Relaxed structures from a DFT study of C substituting for Si at the coincidence interface of tetragonal MoSi2(110) with Ti-terminated TiN(111)

They can include metastable forms and reference structures, such as a clean host or a free molecule. Learned potentials proposed many of the starting structures, and made any amorphous part.

A slab (CMo24N27Si47Ti36, net moment 2.8 μB), relaxed in r2SCAN with the first 30 atoms held:
135
Lattice="9.0347 0 0 4.4959 7.8367 0 0 0 33.79" pbc="T T F"
N 1.582 0.814 12.535
N 4.575 0.823 12.461
N 7.62 0.825 12.458
N 3.077 3.426 12.525
N 6.094 3.425 12.522
N 9.102 3.429 12.535
N 4.577 6.044 12.522
N 7.598 6.045 12.522
N 10.599 6.021 12.461
Ti 10.594 7.78 13.434
Ti 4.599 2.537 13.63
Ti 3.063 5.188 13.63
Ti 7.581 2.528 13.669
Ti 6.103 5.179 13.734
Ti 9.111 5.2 13.676
Ti 4.539 7.78 13.669
Ti 7.618 7.778 13.676
Ti 1.567 2.552 13.761
Si 3.794 1.313 15.881
Si 8.425 1.291 15.889
Si 6.064 2.585 15.906
Si 10.635 5.1 15.881
Si 3.833 6.436 15.906
Si 8.305 6.454 15.917
Mo 3.84 3.868 16.049
Mo 8.342 3.867 16.03
Mo 6.08 7.774 16.03
Mo 10.596 7.781 15.954
Si 1.594 2.567 16.229
Si 6.069 5.159 16.208
C 1.585 0.817 5.315
Ti 1.58 2.464 6.415
Ti 4.66 7.829 6.416
Ti 7.504 7.831 6.415
Ti 4.606 2.571 6.514
Ti 7.586 2.572 6.514
Ti 3.091 5.164 6.514
Ti 6.09 5.154 6.513
Ti 9.088 5.164 6.514
Ti 10.598 7.795 6.514
N 3.083 1.688 7.619
N 6.098 1.691 7.614
N 9.113 1.688 7.618
N 4.587 4.3 7.62
N 7.595 4.301 7.621
N 10.607 4.313 7.593
N 6.084 6.914 7.618
N 9.106 6.903 7.592
N 12.095 6.905 7.589
Ti 4.597 0.804 8.8
Ti 7.604 0.804 8.802
Ti 3.071 3.441 8.818
Ti 6.093 3.43 8.837
Ti 9.113 3.442 8.823
Ti 4.566 6.045 8.816
Ti 7.605 6.045 8.816
Ti 10.604 6.039 8.812
Ti 1.583 0.818 8.856
N 10.598 7.783 10.044
N 1.576 2.559 10.076
N 4.576 2.562 10.064
N 7.615 2.563 10.066
N 3.079 5.159 10.065
N 6.091 5.177 10.084
N 9.095 5.159 10.066
N 4.583 7.786 10.068
N 7.578 7.785 10.067
Ti 3.088 1.689 11.312
Ti 6.101 1.705 11.274
Ti 9.102 1.685 11.319
Ti 4.594 4.306 11.337
Ti 10.609 4.296 11.311
Ti 6.08 6.903 11.347
Ti 9.072 6.902 11.266
Ti 12.125 6.908 11.265
Ti 7.589 4.301 11.351
Si 2.711 0.594 18.237
Si 7.219 0.592 18.186
Mo 4.967 1.898 18.221
Si 7.222 3.209 18.237
Si 9.472 4.518 18.236
Mo 11.726 5.826 18.221
Si 4.951 7.13 18.236
Si 9.479 7.134 18.189
Mo 9.466 1.894 18.265
Si 2.725 3.223 18.307
Si 4.938 4.504 18.299
Mo 7.23 5.831 18.262
Si 3.852 1.251 20.506
Si 8.357 1.251 20.523
Si 1.56 2.547 20.528
Si 6.082 2.543 20.506
Mo 3.832 3.861 20.514
Mo 8.346 3.862 20.503
Si 6.101 5.178 20.528
Si 10.61 5.181 20.504
Si 3.809 6.474 20.503
Si 8.338 6.474 20.521
Mo 6.078 7.78 20.502
Mo 10.595 7.783 20.493
Mo 11.726 5.818 22.748
Si 2.701 0.592 22.772
Si 7.217 0.592 22.769
Mo 4.959 1.901 22.769
Mo 9.477 1.91 22.76
Si 2.703 3.209 22.791
Si 7.227 3.213 22.78
Si 4.953 4.512 22.779
Si 9.464 4.51 22.775
Mo 7.22 5.816 22.76
Si 4.964 7.136 22.791
Si 9.473 7.132 22.78
Mo 3.83 3.87 25.001
Mo 8.345 3.861 25.013
Si 10.605 5.17 25.032
Si 3.817 6.471 25.026
Mo 6.052 7.766 24.967
Mo 10.601 7.777 24.999
Si 3.831 1.246 25.098
Si 8.372 1.262 25.063
Si 1.58 2.518 25.091
Si 6.066 2.541 25.064
Si 6.106 5.179 25.064
Si 8.311 6.499 25.089
Mo 4.952 1.896 27.222
Mo 9.482 1.929 27.233
Mo 7.236 5.81 27.233
Mo 11.748 5.832 27.156
Si 4.972 7.14 27.23
Si 7.215 0.563 27.263
Si 7.231 3.216 27.251
Si 2.716 3.267 27.299
Si 4.922 4.522 27.264
Si 9.5 4.53 27.265
Si 9.525 7.111 27.298

A slab (CMo24N27Si47Ti36, net moment 5.3 μB), relaxed in r2SCAN with the first 30 atoms held:
135
Lattice="9.0347 0 0 4.4959 7.8367 0 0 0 33.79" pbc="T T F"
N 1.582 0.814 12.535
N 4.575 0.823 12.461
N 7.62 0.825 12.458
N 3.077 3.426 12.525
N 6.094 3.425 12.522
N 9.102 3.429 12.535
N 4.577 6.044 12.522
N 7.598 6.045 12.522
N 10.599 6.021 12.461
Ti 10.594 7.78 13.434
Ti 4.599 2.537 13.63
Ti 3.063 5.188 13.63
Ti 7.581 2.528 13.669
Ti 6.103 5.179 13.734
Ti 9.111 5.2 13.676
Ti 4.539 7.78 13.669
Ti 7.618 7.778 13.676
Ti 1.567 2.552 13.761
Si 3.794 1.313 15.881
Si 8.425 1.291 15.889
Si 6.064 2.585 15.906
Si 10.635 5.1 15.881
Si 3.833 6.436 15.906
Si 8.305 6.454 15.917
Mo 3.84 3.868 16.049
Mo 8.342 3.867 16.03
Mo 6.08 7.774 16.03
Mo 10.596 7.781 15.954
Si 1.594 2.567 16.229
Si 6.069 5.159 16.208
Ti 1.579 2.559 6.502
Ti 4.592 2.563 6.504
Ti 7.603 2.562 6.503
Ti 3.082 5.17 6.504
Ti 6.09 5.172 6.505
Ti 9.098 5.17 6.503
Ti 4.58 7.781 6.503
Ti 7.586 7.782 6.503
Ti 10.6 7.784 6.504
N 3.084 1.689 7.61
N 6.099 1.69 7.606
N 9.113 1.69 7.611
N 4.586 4.3 7.612
N 7.597 4.3 7.613
N 10.608 4.297 7.61
N 6.084 6.913 7.613
N 9.094 6.911 7.607
N 12.109 6.911 7.606
Ti 1.583 0.816 8.828
Ti 4.592 0.818 8.804
Ti 7.609 0.818 8.805
Ti 3.081 3.429 8.822
Ti 6.093 3.43 8.821
Ti 9.104 3.43 8.828
Ti 4.581 6.041 8.821
Ti 7.59 6.04 8.821
Ti 10.603 6.038 8.804
N 10.598 7.782 10.044
N 1.576 2.557 10.074
N 4.581 2.565 10.066
N 7.611 2.565 10.068
N 3.078 5.159 10.066
N 6.091 5.172 10.086
N 9.097 5.159 10.066
N 4.586 7.787 10.068
N 7.576 7.786 10.066
Ti 3.087 1.688 11.316
Ti 6.101 1.704 11.27
Ti 9.103 1.684 11.323
Ti 4.595 4.305 11.336
Ti 10.609 4.3 11.316
Ti 9.075 6.9 11.271
Ti 12.122 6.906 11.27
Ti 7.588 4.3 11.351
Ti 6.08 6.905 11.351
Si 2.71 0.592 18.234
Si 7.217 0.591 18.183
Mo 4.967 1.897 18.226
Si 7.222 3.208 18.235
Si 9.471 4.517 18.234
Mo 11.726 5.825 18.226
Si 4.952 7.13 18.235
Si 9.479 7.134 18.189
Mo 9.466 1.893 18.268
Si 2.726 3.223 18.305
Si 4.937 4.503 18.297
Mo 7.229 5.83 18.265
Si 3.851 1.248 20.505
Si 8.353 1.248 20.518
Si 1.559 2.546 20.521
Si 6.082 2.541 20.502
Mo 3.83 3.861 20.519
Mo 8.345 3.861 20.508
Si 6.101 5.176 20.527
Si 10.608 5.18 20.505
Si 3.805 6.471 20.502
Si 8.337 6.472 20.522
Mo 6.077 7.778 20.508
Mo 10.593 7.778 20.502
Si 2.702 0.588 22.777
Si 7.216 0.589 22.777
Mo 4.961 1.901 22.77
Mo 9.482 1.902 22.755
Si 2.707 3.211 22.778
Si 7.224 3.212 22.769
Si 4.951 4.51 22.783
Si 9.465 4.511 22.777
Mo 7.214 5.821 22.776
Mo 11.728 5.817 22.77
Si 4.956 7.128 22.769
Si 9.472 7.129 22.787
Si 8.384 1.265 25.019
Si 1.575 2.555 25.036
Si 6.083 2.551 25.045
Mo 8.341 3.846 24.999
Mo 3.826 3.859 25.026
Si 3.815 6.467 25.045
Mo 6.062 7.781 24.999
Mo 10.601 7.782 25.023
Si 3.838 1.23 25.061
Si 6.086 5.167 25.063
Si 10.587 5.177 25.062
Si 8.307 6.454 25.105
Mo 5.026 1.752 27.18
Mo 9.544 1.937 27.183
Mo 7.136 5.776 27.222
Mo 11.631 5.947 27.18
Si 2.676 0.535 27.321
Si 7.456 0.727 27.29
Si 2.774 3.249 27.312
Si 7.262 3.236 27.297
Si 4.906 4.484 27.318
Si 9.406 4.515 27.321
Si 4.996 7.149 27.298
C 10.348 7.636 27.265
